Relaxed structures from a DFT study of an adlayer of CHC on Al/Rh-terminated RhAl(110)

They can include metastable forms and reference structures, such as a clean host or a free molecule. Learned potentials proposed many of the starting structures, and made any amorphous part.

A slab (Al32C2HRh32), relaxed in rev-vdW-DF2 with the first 32 atoms held:
67
Lattice="10.3569 0 0 -3.4523 9.7646 0 0 0 25" pbc="T T F"
Rh 0.863 1.221 6
Al 3.452 1.221 6
Rh 6.042 1.221 6
Al 8.631 1.221 6
Al 0 3.662 6
Rh 2.589 3.662 6
Al 5.178 3.662 6
Rh 7.768 3.662 6
Rh -0.863 6.103 6
Al 1.726 6.103 6
Rh 4.315 6.103 6
Al 6.905 6.103 6
Al -1.726 8.544 6
Rh 0.863 8.544 6
Al 3.452 8.544 6
Rh 6.042 8.544 6
Al 0 0 8.114
Rh 2.589 0 8.114
Al 5.178 0 8.114
Rh 7.768 0 8.114
Rh -0.863 2.441 8.114
Al 1.726 2.441 8.114
Rh 4.315 2.441 8.114
Al 6.905 2.441 8.114
Al -1.726 4.882 8.114
Rh 0.863 4.882 8.114
Al 3.452 4.882 8.114
Rh 6.042 4.882 8.114
Rh -2.589 7.324 8.114
Al 0 7.324 8.114
Rh 2.589 7.324 8.114
Al 5.179 7.324 8.114
Rh 0.858 1.238 10.225
Al 3.461 1.214 10.245
Rh 6.057 1.21 10.178
Al 8.635 1.222 10.249
Al -0.003 3.664 10.231
Rh 2.571 3.661 10.226
Al 5.175 3.665 10.228
Rh 7.766 3.658 10.193
Rh -0.86 6.106 10.193
Al 1.726 6.098 10.249
Rh 4.303 6.109 10.181
Al 6.895 6.11 10.242
Al -1.73 8.546 10.228
Rh 0.878 8.533 10.178
Al 3.454 8.543 10.249
Rh 6.032 8.553 10.181
Rh 4.376 2.435 12.233
Rh 6.015 4.888 12.239
Rh 7.754 7.347 12.239
Rh -0.837 9.71 12.233
Rh 7.783 0.015 12.257
Rh -0.863 2.537 12.306
Rh 0.773 4.851 12.306
Rh 2.58 7.304 12.257
Al 0.023 0.027 12.428
Al 6.919 2.464 12.445
Al 3.434 4.852 12.428
Al 8.535 4.95 12.447
Al -0.017 7.303 12.445
Al 5.178 7.324 12.416
Al 1.732 9.761 12.41
Al 1.932 2.296 12.625
C 0.654 3.2 13.752
C -0.414 3.954 14.006
H -0.881 4.284 14.938

A slab (Al32C2HRh32), relaxed in rev-vdW-DF2 with the first 32 atoms held:
67
Lattice="10.3569 0 0 -3.4523 9.7646 0 0 0 25" pbc="T T F"
Rh 0.863 1.221 6
Al 3.452 1.221 6
Rh 6.042 1.221 6
Al 8.631 1.221 6
Al 0 3.662 6
Rh 2.589 3.662 6
Al 5.178 3.662 6
Rh 7.768 3.662 6
Rh -0.863 6.103 6
Al 1.726 6.103 6
Rh 4.315 6.103 6
Al 6.905 6.103 6
Al -1.726 8.544 6
Rh 0.863 8.544 6
Al 3.452 8.544 6
Rh 6.042 8.544 6
Al 0 0 8.114
Rh 2.589 0 8.114
Al 5.178 0 8.114
Rh 7.768 0 8.114
Rh -0.863 2.441 8.114
Al 1.726 2.441 8.114
Rh 4.315 2.441 8.114
Al 6.905 2.441 8.114
Al -1.726 4.882 8.114
Rh 0.863 4.882 8.114
Al 3.452 4.882 8.114
Rh 6.042 4.882 8.114
Rh -2.589 7.324 8.114
Al 0 7.324 8.114
Rh 2.589 7.324 8.114
Al 5.179 7.324 8.114
Rh 0.861 1.23 10.184
Al 3.461 1.229 10.243
Rh 6.064 1.204 10.205
Al 0 3.677 10.239
Rh 2.588 3.663 10.185
Al 5.173 3.651 10.243
Rh 7.763 3.662 10.188
Rh -0.904 6.132 10.214
Al 1.711 6.098 10.239
Rh 4.306 6.102 10.184
Al 6.893 6.085 10.239
Rh 0.861 8.548 10.188
Rh 6.063 8.529 10.219
Al -1.713 8.562 10.239
Al 8.63 1.221 10.255
Al 3.451 8.545 10.255
Rh 2.604 0.02 12.242
Rh -0.869 2.482 12.243
Rh 0.848 4.893 12.245
Rh 6.027 4.861 12.242
Rh 2.549 7.315 12.243
Rh 7.742 0.018 12.314
Rh 4.316 2.441 12.253
Rh 7.743 7.341 12.323
Al 0.043 0.145 12.376
Al -1.723 4.888 12.441
Al 5.056 7.234 12.376
Al -0.004 7.318 12.441
Al 5.173 0.013 12.462
Al 6.891 2.442 12.462
Al 1.74 2.482 12.466
Al 3.418 4.855 12.466
C 6.601 8.149 13.636
C 5.52 8.912 13.882
H 5.15 9.174 14.88

A slab (Al32C2HRh32), relaxed in rev-vdW-DF2 with the first 32 atoms held:
67
Lattice="10.3569 0 0 -3.4523 9.7646 0 0 0 25" pbc="T T F"
Rh 0.863 1.221 6
Al 3.452 1.221 6
Rh 6.042 1.221 6
Al 8.631 1.221 6
Al 0 3.662 6
Rh 2.589 3.662 6
Al 5.178 3.662 6
Rh 7.768 3.662 6
Rh -0.863 6.103 6
Al 1.726 6.103 6
Rh 4.315 6.103 6
Al 6.905 6.103 6
Al -1.726 8.544 6
Rh 0.863 8.544 6
Al 3.452 8.544 6
Rh 6.042 8.544 6
Al 0 0 8.114
Rh 2.589 0 8.114
Al 5.178 0 8.114
Rh 7.768 0 8.114
Rh -0.863 2.441 8.114
Al 1.726 2.441 8.114
Rh 4.315 2.441 8.114
Al 6.905 2.441 8.114
Al -1.726 4.882 8.114
Rh 0.863 4.882 8.114
Al 3.452 4.882 8.114
Rh 6.042 4.882 8.114
Rh -2.589 7.324 8.114
Al 0 7.324 8.114
Rh 2.589 7.324 8.114
Al 5.179 7.324 8.114
Rh 0.871 1.213 10.184
Rh 6.04 1.242 10.212
Al 8.638 1.214 10.237
Al -0.006 3.66 10.234
Rh 2.593 3.652 10.2
Rh 7.744 3.668 10.208
Rh -0.872 6.104 10.184
Al 1.721 6.107 10.242
Rh 4.334 6.108 10.197
Al 6.909 6.109 10.236
Al 3.45 8.549 10.232
Rh 6.05 8.541 10.182
Rh 0.852 8.553 10.179
Al 3.451 1.223 10.259
Al 5.168 3.659 10.261
Al -1.728 8.543 10.253
Rh -0.856 2.445 12.232
Rh 0.826 4.891 12.245
Rh 2.562 7.354 12.242
Rh 4.312 9.747 12.233
Rh 2.585 0.003 12.262
Rh 4.226 2.505 12.343
Rh 5.93 4.889 12.342
Rh 7.744 7.305 12.253
Al 5.178 0.026 12.392
Al 10.343 0.002 12.421
Al 8.6 4.859 12.421
Al 3.355 4.954 12.425
Al -0.016 7.324 12.423
Al 6.995 2.368 12.494
Al 1.697 2.452 12.454
Al 5.148 7.343 12.459
C 5.704 3.616 13.807
C 5.469 2.416 14.236
H 5.48 1.781 15.114

A slab (Al32C4H2Rh32), relaxed in rev-vdW-DF2 with the first 32 atoms held:
70
Lattice="10.3569 0 0 -3.4523 9.7646 0 0 0 25" pbc="T T F"
Rh 0.863 1.221 6
Al 3.452 1.221 6
Rh 6.042 1.221 6
Al 8.631 1.221 6
Al 0 3.662 6
Rh 2.589 3.662 6
Al 5.178 3.662 6
Rh 7.768 3.662 6
Rh -0.863 6.103 6
Al 1.726 6.103 6
Rh 4.315 6.103 6
Al 6.905 6.103 6
Al -1.726 8.544 6
Rh 0.863 8.544 6
Al 3.452 8.544 6
Rh 6.042 8.544 6
Al 0 0 8.114
Rh 2.589 0 8.114
Al 5.178 0 8.114
Rh 7.768 0 8.114
Rh -0.863 2.441 8.114
Al 1.726 2.441 8.114
Rh 4.315 2.441 8.114
Al 6.905 2.441 8.114
Al -1.726 4.882 8.114
Rh 0.863 4.882 8.114
Al 3.452 4.882 8.114
Rh 6.042 4.882 8.114
Rh -2.589 7.324 8.114
Al 0 7.324 8.114
Rh 2.589 7.324 8.114
Al 5.179 7.324 8.114
Rh 0.865 1.224 10.193
Al 3.449 1.225 10.24
Rh 6.044 1.224 10.193
Al 8.628 1.226 10.24
Al 0 3.663 10.228
Rh 2.597 3.659 10.172
Al 5.178 3.663 10.228
Rh 7.775 3.659 10.172
Rh -0.864 6.113 10.22
Al 1.733 6.091 10.245
Rh 4.315 6.113 10.22
Al 6.911 6.092 10.245
Al -1.729 8.55 10.213
Rh 0.848 8.539 10.23
Rh 6.026 8.539 10.23
Al 3.449 8.55 10.212
Rh 4.303 2.452 12.243
Rh 9.481 2.453 12.243
Rh 0.894 4.829 12.239
Rh 6.073 4.83 12.239
Rh -2.534 7.406 12.287
Rh 2.645 7.405 12.287
Rh -0.95 9.741 12.301
Rh 4.228 9.741 12.3
Al 5.089 0.054 12.397
Al 10.267 0.054 12.396
Al 1.719 2.426 12.436
Al 6.897 2.426 12.435
Al -1.707 4.892 12.414
Al 3.472 4.891 12.414
Al 0.179 7.183 12.564
Al 5.357 7.183 12.566
C -1.028 8.115 13.761
C 4.15 8.117 13.762
C -2.157 8.784 13.993
C 3.02 8.786 13.992
H -2.658 9.096 14.913
H 2.519 9.099 14.911

A slab (Al32C4H2Rh32), relaxed in rev-vdW-DF2 with the first 32 atoms held:
70
Lattice="10.3569 0 0 -3.4523 9.7646 0 0 0 25" pbc="T T F"
Rh 0.863 1.221 6
Al 3.452 1.221 6
Rh 6.042 1.221 6
Al 8.631 1.221 6
Al 0 3.662 6
Rh 2.589 3.662 6
Al 5.178 3.662 6
Rh 7.768 3.662 6
Rh -0.863 6.103 6
Al 1.726 6.103 6
Rh 4.315 6.103 6
Al 6.905 6.103 6
Al -1.726 8.544 6
Rh 0.863 8.544 6
Al 3.452 8.544 6
Rh 6.042 8.544 6
Al 0 0 8.114
Rh 2.589 0 8.114
Al 5.178 0 8.114
Rh 7.768 0 8.114
Rh -0.863 2.441 8.114
Al 1.726 2.441 8.114
Rh 4.315 2.441 8.114
Al 6.905 2.441 8.114
Al -1.726 4.882 8.114
Rh 0.863 4.882 8.114
Al 3.452 4.882 8.114
Rh 6.042 4.882 8.114
Rh -2.589 7.324 8.114
Al 0 7.324 8.114
Rh 2.589 7.324 8.114
Al 5.179 7.324 8.114
Rh 0.865 1.213 10.19
Al 3.46 1.213 10.244
Rh 6.039 1.234 10.223
Al 8.636 1.211 10.243
Al -0.002 3.661 10.214
Rh 2.589 3.662 10.198
Al 5.181 3.663 10.214
Rh -0.86 6.09 10.223
Al 1.718 6.109 10.245
Rh 4.312 6.111 10.189
Al 6.9 6.113 10.243
Al -1.72 8.544 10.227
Rh 0.864 8.544 10.176
Al 3.447 8.544 10.227
Rh 6.041 8.544 10.166
Rh 7.768 3.662 10.27
Rh 2.568 7.337 12.247
Rh 7.744 7.382 12.236
Rh 4.34 9.707 12.236
Rh -0.842 9.751 12.248
Rh -0.734 2.455 12.292
Rh 4.337 2.534 12.299
Rh 0.841 4.789 12.3
Rh 5.912 4.869 12.291
Al 0.014 0.009 12.431
Al 5.192 0.018 12.421
Al 1.819 2.384 12.421
Al 3.359 4.938 12.422
Al -0.014 7.305 12.421
Al 5.165 7.314 12.43
Al 7.102 2.301 12.519
Al 8.434 5.024 12.52
C 5.908 3.224 13.731
C -0.73 4.1 13.733
C 0.388 3.435 14.014
C 4.79 3.889 14.012
H 0.86 3.122 14.946
H 4.318 4.202 14.944

A slab (Al32C4H2Rh32), relaxed in rev-vdW-DF2 with the first 32 atoms held:
70
Lattice="10.3569 0 0 -3.4523 9.7646 0 0 0 25" pbc="T T F"
Rh 0.863 1.221 6
Al 3.452 1.221 6
Rh 6.042 1.221 6
Al 8.631 1.221 6
Al 0 3.662 6
Rh 2.589 3.662 6
Al 5.178 3.662 6
Rh 7.768 3.662 6
Rh -0.863 6.103 6
Al 1.726 6.103 6
Rh 4.315 6.103 6
Al 6.905 6.103 6
Al -1.726 8.544 6
Rh 0.863 8.544 6
Al 3.452 8.544 6
Rh 6.042 8.544 6
Al 0 0 8.114
Rh 2.589 0 8.114
Al 5.178 0 8.114
Rh 7.768 0 8.114
Rh -0.863 2.441 8.114
Al 1.726 2.441 8.114
Rh 4.315 2.441 8.114
Al 6.905 2.441 8.114
Al -1.726 4.882 8.114
Rh 0.863 4.882 8.114
Al 3.452 4.882 8.114
Rh 6.042 4.882 8.114
Rh -2.589 7.324 8.114
Al 0 7.324 8.114
Rh 2.589 7.324 8.114
Al 5.179 7.324 8.114
Rh 0.872 1.22 10.167
Al 3.456 1.228 10.241
Rh 6.044 1.23 10.224
Al 8.645 1.21 10.242
Al -0.001 3.667 10.226
Rh 2.578 3.675 10.23
Al 5.184 3.658 10.228
Rh 7.759 3.656 10.224
Rh -0.874 6.102 10.19
Al 1.711 6.114 10.225
Rh 4.299 6.109 10.23
Al 6.899 6.097 10.241
Al 3.447 8.543 10.226
Rh 6.045 8.536 10.167
Al -1.735 8.551 10.239
Rh 0.861 8.555 10.191
Rh 2.581 0.029 12.245
Rh -0.779 2.447 12.231
Rh 7.737 7.322 12.245
Rh 4.338 9.684 12.231
Rh 4.344 2.509 12.307
Rh 5.987 4.833 12.307
Rh 0.83 4.986 12.301
Rh 2.48 7.321 12.301
Al 5.177 0.027 12.417
Al 1.756 2.461 12.411
Al 8.605 4.875 12.417
Al 5.17 7.289 12.411
Al -0.106 7.398 12.423
Al -3.449 9.762 12.412
Al 7.135 2.279 12.547
Al 3.492 4.854 12.482
C 5.923 3.136 13.753
C 2.309 5.691 13.781
C 4.869 3.88 14.042
C 1.242 6.445 14.012
H 0.76 6.785 14.931
H 4.392 4.217 14.96

A slab (Al32C4H2Rh32), relaxed in rev-vdW-DF2 with the first 32 atoms held:
70
Lattice="10.3569 0 0 -3.4523 9.7646 0 0 0 25" pbc="T T F"
Rh 0.863 1.221 6
Al 3.452 1.221 6
Rh 6.042 1.221 6
Al 8.631 1.221 6
Al 0 3.662 6
Rh 2.589 3.662 6
Al 5.178 3.662 6
Rh 7.768 3.662 6
Rh -0.863 6.103 6
Al 1.726 6.103 6
Rh 4.315 6.103 6
Al 6.905 6.103 6
Al -1.726 8.544 6
Rh 0.863 8.544 6
Al 3.452 8.544 6
Rh 6.042 8.544 6
Al 0 0 8.114
Rh 2.589 0 8.114
Al 5.178 0 8.114
Rh 7.768 0 8.114
Rh -0.863 2.441 8.114
Al 1.726 2.441 8.114
Rh 4.315 2.441 8.114
Al 6.905 2.441 8.114
Al -1.726 4.882 8.114
Rh 0.863 4.882 8.114
Al 3.452 4.882 8.114
Rh 6.042 4.882 8.114
Rh -2.589 7.324 8.114
Al 0 7.324 8.114
Rh 2.589 7.324 8.114
Al 5.179 7.324 8.114
Rh 0.847 1.243 10.217
Al 3.452 1.22 10.244
Rh 6.059 1.214 10.181
Rh 7.779 3.648 10.181
Al -0.002 3.663 10.227
Rh 2.563 3.67 10.217
Al 5.171 3.667 10.208
Rh -0.846 6.097 10.181
Rh 4.299 6.125 10.216
Al 6.904 6.103 10.244
Al -1.733 8.549 10.208
Rh 0.875 8.53 10.181
Al 3.45 8.546 10.226
Rh 6.015 8.552 10.217
Al 8.635 1.218 10.273
Al 1.73 6.1 10.273
Rh 4.358 2.458 12.218
Rh 6.039 4.837 12.219
Rh -2.548 7.341 12.219
Rh -0.865 9.719 12.218
Rh -0.857 2.543 12.305
Rh 0.769 4.843 12.305
Rh 2.595 7.424 12.304
Rh 4.223 9.726 12.304
Al 10.35 0.005 12.407
Al 5.097 0.057 12.443
Al 6.91 2.438 12.431
Al 3.446 4.887 12.407
Al 8.548 4.941 12.44
Al 0.004 7.319 12.431
Al 1.915 2.308 12.614
Al 5.365 7.191 12.613
C 0.657 3.199 13.783
C 4.106 8.08 13.781
C -0.406 3.949 14.041
C 3.044 8.832 14.039
H -0.88 4.284 14.966
H 2.571 9.166 14.964

A slab (Al32C8H4Rh32), relaxed in rev-vdW-DF2 with the first 32 atoms held:
76
Lattice="10.3569 0 0 -3.4523 9.7646 0 0 0 25" pbc="T T F"
Rh 0.863 1.221 6
Al 3.452 1.221 6
Rh 6.042 1.221 6
Al 8.631 1.221 6
Al 0 3.662 6
Rh 2.589 3.662 6
Al 5.178 3.662 6
Rh 7.768 3.662 6
Rh -0.863 6.103 6
Al 1.726 6.103 6
Rh 4.315 6.103 6
Al 6.905 6.103 6
Al -1.726 8.544 6
Rh 0.863 8.544 6
Al 3.452 8.544 6
Rh 6.042 8.544 6
Al 0 0 8.114
Rh 2.589 0 8.114
Al 5.178 0 8.114
Rh 7.768 0 8.114
Rh -0.863 2.441 8.114
Al 1.726 2.441 8.114
Rh 4.315 2.441 8.114
Al 6.905 2.441 8.114
Al -1.726 4.882 8.114
Rh 0.863 4.882 8.114
Al 3.452 4.882 8.114
Rh 6.042 4.882 8.114
Rh -2.589 7.324 8.114
Al 0 7.324 8.114
Rh 2.589 7.324 8.114
Al 5.179 7.324 8.114
Al 3.456 1.218 10.247
Rh 6.042 1.22 10.183
Al 8.627 1.223 10.247
Al 0.003 3.66 10.195
Al 5.175 3.664 10.195
Rh 7.768 3.662 10.183
Rh -0.863 6.103 10.183
Al 1.723 6.105 10.247
Al 6.908 6.1 10.247
Al -1.729 8.546 10.195
Rh 0.863 8.544 10.183
Al 3.456 8.542 10.195
Rh 0.863 1.221 10.252
Rh 2.589 3.662 10.252
Rh 4.316 6.103 10.252
Rh 6.042 8.544 10.252
Rh 4.436 2.483 12.278
Rh -0.864 2.569 12.277
Rh 0.742 4.841 12.278
Rh 6.043 4.754 12.278
Rh -2.468 7.365 12.278
Rh 2.588 7.451 12.277
Rh -0.862 9.637 12.278
Rh 4.194 9.723 12.278
Al 5.102 0.054 12.406
Al 6.981 2.387 12.406
Al 8.555 4.936 12.406
Al 0.076 7.27 12.406
Al 10.161 0.139 12.462
Al 1.923 2.303 12.463
Al 3.256 5.021 12.462
Al 5.375 7.185 12.462
C 0.717 3.154 13.722
C 4.46 4.169 13.722
C 4.17 8.036 13.722
C -2.444 9.052 13.722
C 5.517 3.422 14.023
C -0.34 3.902 14.022
C -1.387 8.305 14.023
C 3.113 8.784 14.022
H 5.972 3.1 14.959
H -0.794 4.223 14.959
H -0.932 7.984 14.959
H 2.659 9.105 14.959

A slab (Al32C8H4Rh32), relaxed in rev-vdW-DF2 with the first 32 atoms held:
76
Lattice="10.3569 0 0 -3.4523 9.7646 0 0 0 25" pbc="T T F"
Rh 0.863 1.221 6
Al 3.452 1.221 6
Rh 6.042 1.221 6
Al 8.631 1.221 6
Al 0 3.662 6
Rh 2.589 3.662 6
Al 5.178 3.662 6
Rh 7.768 3.662 6
Rh -0.863 6.103 6
Al 1.726 6.103 6
Rh 4.315 6.103 6
Al 6.905 6.103 6
Al -1.726 8.544 6
Rh 0.863 8.544 6
Al 3.452 8.544 6
Rh 6.042 8.544 6
Al 0 0 8.114
Rh 2.589 0 8.114
Al 5.178 0 8.114
Rh 7.768 0 8.114
Rh -0.863 2.441 8.114
Al 1.726 2.441 8.114
Rh 4.315 2.441 8.114
Al 6.905 2.441 8.114
Al -1.726 4.882 8.114
Rh 0.863 4.882 8.114
Al 3.452 4.882 8.114
Rh 6.042 4.882 8.114
Rh -2.589 7.324 8.114
Al 0 7.324 8.114
Rh 2.589 7.324 8.114
Al 5.179 7.324 8.114
Rh 0.867 1.217 10.188
Al 3.45 1.218 10.195
Al 8.629 1.222 10.198
Al 0.004 3.658 10.248
Rh 2.589 3.675 10.211
Al 5.177 3.662 10.246
Rh -0.875 6.097 10.22
Al 1.721 6.106 10.193
Rh 4.303 6.099 10.211
Al 6.906 6.106 10.195
Al -1.723 8.542 10.246
Al 3.457 8.542 10.248
Rh 6.046 8.541 10.188
Rh 0.865 8.558 10.22
Rh 6.045 1.218 10.252
Rh 7.771 3.659 10.252
Rh 7.894 0.035 12.28
Rh 2.61 0.084 12.286
Rh 9.503 2.311 12.28
Rh 4.21 2.369 12.267
Rh 0.915 4.97 12.273
Rh 6.074 5.006 12.267
Rh 2.524 7.245 12.273
Rh 7.695 7.276 12.286
Al 1.657 2.492 12.383
Al -0.078 7.379 12.369
Al 5.107 7.372 12.383
Al -3.366 9.703 12.411
Al 6.722 2.57 12.457
Al -1.551 4.745 12.495
Al 3.608 4.772 12.528
Al 1.914 9.645 12.495
C 7.92 1.723 13.727
C 4.153 0.729 13.753
C 2.397 5.628 13.787
C 7.602 5.606 13.753
C 8.977 0.976 14.028
C 3.087 1.483 14.009
C 1.322 6.388 13.991
C 6.535 6.36 14.009
H 2.615 1.829 14.929
H 0.823 6.74 14.896
H 6.051 6.689 14.929
H 9.434 0.652 14.963

A slab (Al32C8H4Rh32), relaxed in rev-vdW-DF2 with the first 32 atoms held:
76
Lattice="10.3569 0 0 -3.4523 9.7646 0 0 0 25" pbc="T T F"
Rh 0.863 1.221 6
Al 3.452 1.221 6
Rh 6.042 1.221 6
Al 8.631 1.221 6
Al 0 3.662 6
Rh 2.589 3.662 6
Al 5.178 3.662 6
Rh 7.768 3.662 6
Rh -0.863 6.103 6
Al 1.726 6.103 6
Rh 4.315 6.103 6
Al 6.905 6.103 6
Al -1.726 8.544 6
Rh 0.863 8.544 6
Al 3.452 8.544 6
Rh 6.042 8.544 6
Al 0 0 8.114
Rh 2.589 0 8.114
Al 5.178 0 8.114
Rh 7.768 0 8.114
Rh -0.863 2.441 8.114
Al 1.726 2.441 8.114
Rh 4.315 2.441 8.114
Al 6.905 2.441 8.114
Al -1.726 4.882 8.114
Rh 0.863 4.882 8.114
Al 3.452 4.882 8.114
Rh 6.042 4.882 8.114
Rh -2.589 7.324 8.114
Al 0 7.324 8.114
Rh 2.589 7.324 8.114
Al 5.179 7.324 8.114
Rh 0.868 1.231 10.218
Al 3.458 1.216 10.245
Rh 6.046 1.231 10.218
Al 8.637 1.216 10.245
Al -0.004 3.665 10.195
Rh 2.581 3.654 10.217
Al 5.174 3.665 10.195
Rh 7.759 3.654 10.218
Rh -0.859 6.113 10.218
Al 1.732 6.099 10.245
Rh 4.32 6.113 10.217
Al 6.91 6.099 10.245
Al -1.73 8.547 10.195
Rh 0.855 8.537 10.218
Al 3.448 8.547 10.195
Rh 6.033 8.536 10.218
Rh -0.808 2.521 12.274
Rh 4.37 2.521 12.275
Rh 0.806 4.804 12.274
Rh 5.984 4.804 12.275
Rh -2.535 7.403 12.275
Rh 2.644 7.403 12.274
Rh -0.92 9.686 12.275
Rh 4.259 9.686 12.274
Al 5.111 0.048 12.365
Al 10.289 0.048 12.364
Al 3.385 4.93 12.364
Al 8.563 4.93 12.365
Al 1.897 2.321 12.532
Al 7.075 2.321 12.531
Al 0.171 7.203 12.53
Al 5.349 7.203 12.533
C 0.677 3.183 13.78
C 5.858 3.182 13.779
C -1.047 8.064 13.78
C 4.13 8.065 13.779
C -0.398 3.943 13.989
C 4.783 3.941 13.991
C -2.122 8.823 13.991
C 3.054 8.825 13.988
H -0.892 4.292 14.898
H 4.29 4.29 14.9
H -2.616 9.172 14.9
H 2.561 9.174 14.898

A slab (Al32C8H4Rh32), relaxed in rev-vdW-DF2 with the first 32 atoms held:
76
Lattice="10.3569 0 0 -3.4523 9.7646 0 0 0 25" pbc="T T F"
Rh 0.863 1.221 6
Al 3.452 1.221 6
Rh 6.042 1.221 6
Al 8.631 1.221 6
Al 0 3.662 6
Rh 2.589 3.662 6
Al 5.178 3.662 6
Rh 7.768 3.662 6
Rh -0.863 6.103 6
Al 1.726 6.103 6
Rh 4.315 6.103 6
Al 6.905 6.103 6
Al -1.726 8.544 6
Rh 0.863 8.544 6
Al 3.452 8.544 6
Rh 6.042 8.544 6
Al 0 0 8.114
Rh 2.589 0 8.114
Al 5.178 0 8.114
Rh 7.768 0 8.114
Rh -0.863 2.441 8.114
Al 1.726 2.441 8.114
Rh 4.315 2.441 8.114
Al 6.905 2.441 8.114
Al -1.726 4.882 8.114
Rh 0.863 4.882 8.114
Al 3.452 4.882 8.114
Rh 6.042 4.882 8.114
Rh -2.589 7.324 8.114
Al 0 7.324 8.114
Rh 2.589 7.324 8.114
Al 5.179 7.324 8.114
Rh 0.863 1.22 10.191
Al 3.452 1.221 10.248
Rh 6.041 1.22 10.191
Al 8.631 1.22 10.248
Al -0.001 3.657 10.195
Rh 2.606 3.664 10.217
Al 5.177 3.658 10.195
Rh 7.784 3.664 10.217
Rh -0.863 6.103 10.245
Al 1.726 6.103 10.248
Rh 4.315 6.103 10.246
Al 6.905 6.103 10.248
Al -1.726 8.548 10.195
Rh 0.846 8.542 10.216
Al 3.453 8.548 10.195
Rh 6.025 8.541 10.217
Rh -0.778 2.48 12.286
Rh 4.401 2.48 12.286
Rh 0.829 4.758 12.266
Rh 6.008 4.757 12.265
Rh -2.555 7.447 12.265
Rh 2.623 7.448 12.265
Rh -0.948 9.726 12.286
Rh 4.229 9.726 12.286
Al 5.095 0.053 12.388
Al 10.273 0.053 12.389
Al 1.81 2.388 12.388
Al 6.988 2.388 12.388
Al 3.289 5.007 12.489
Al 8.468 5.007 12.489
Al 0.163 7.199 12.489
Al 5.341 7.198 12.489
C -0.692 4.15 13.758
C 4.485 4.15 13.758
C -1.035 8.056 13.758
C 4.145 8.055 13.758
C 0.379 3.402 14.011
C 5.557 3.403 14.01
C -2.107 8.803 14.01
C 3.074 8.801 14.011
H 0.866 3.073 14.93
H 6.044 3.074 14.929
H -2.594 9.131 14.929
H 2.586 9.13 14.929

A slab (Al32C10H5Rh32), relaxed in rev-vdW-DF2 with the first 32 atoms held:
79
Lattice="10.3569 0 0 -3.4523 9.7646 0 0 0 25" pbc="T T F"
Rh 0.863 1.221 6
Al 3.452 1.221 6
Rh 6.042 1.221 6
Al 8.631 1.221 6
Al 0 3.662 6
Rh 2.589 3.662 6
Al 5.178 3.662 6
Rh 7.768 3.662 6
Rh -0.863 6.103 6
Al 1.726 6.103 6
Rh 4.315 6.103 6
Al 6.905 6.103 6
Al -1.726 8.544 6
Rh 0.863 8.544 6
Al 3.452 8.544 6
Rh 6.042 8.544 6
Al 0 0 8.114
Rh 2.589 0 8.114
Al 5.178 0 8.114
Rh 7.768 0 8.114
Rh -0.863 2.441 8.114
Al 1.726 2.441 8.114
Rh 4.315 2.441 8.114
Al 6.905 2.441 8.114
Al -1.726 4.882 8.114
Rh 0.863 4.882 8.114
Al 3.452 4.882 8.114
Rh 6.042 4.882 8.114
Rh -2.589 7.324 8.114
Al 0 7.324 8.114
Rh 2.589 7.324 8.114
Al 5.179 7.324 8.114
Rh 0.88 1.21 10.204
Al 8.625 1.222 10.237
Al -0.004 3.665 10.181
Rh 2.605 3.65 10.205
Al 5.174 3.665 10.199
Rh 7.769 3.656 10.229
Rh -0.857 6.103 10.229
Al 1.724 6.109 10.24
Rh 4.314 6.122 10.194
Al 6.902 6.104 10.193
Al -1.731 8.546 10.198
Rh 6.022 8.539 10.193
Al 3.441 8.552 10.187
Al 3.448 1.223 10.325
Rh 6.011 1.253 10.268
Rh 0.823 8.561 10.269
Rh 5.972 4.875 12.226
Rh -2.607 7.39 12.225
Al 10.202 0.048 12.338
Al 1.746 2.427 12.341
Rh -0.756 2.497 12.262
Rh 0.846 4.762 12.265
Al 3.356 5.014 12.341
Rh 2.655 7.405 12.281
Rh 4.263 9.68 12.276
Al 8.461 5.003 12.4
Al 1.782 9.726 12.364
Al 7.107 2.325 12.471
Rh 4.352 2.751 12.455
Al 0.179 7.172 12.475
Al 5.324 7.219 12.488
Rh -1.144 9.624 12.453
C 3.998 0.832 13.518
C -0.754 4.193 13.731
C 2.948 1.573 13.842
C 6.084 3.313 13.791
C -1.099 7.805 13.791
C 4.195 8.027 13.829
C 0.298 3.447 14.022
C 3.135 8.785 14.035
C 5.086 4.134 14.07
C -2.206 8.473 14.069
H 2.571 1.838 14.834
H 4.582 4.535 14.947
H -2.752 8.815 14.945
H 2.602 9.169 14.902
H 0.757 3.121 14.953
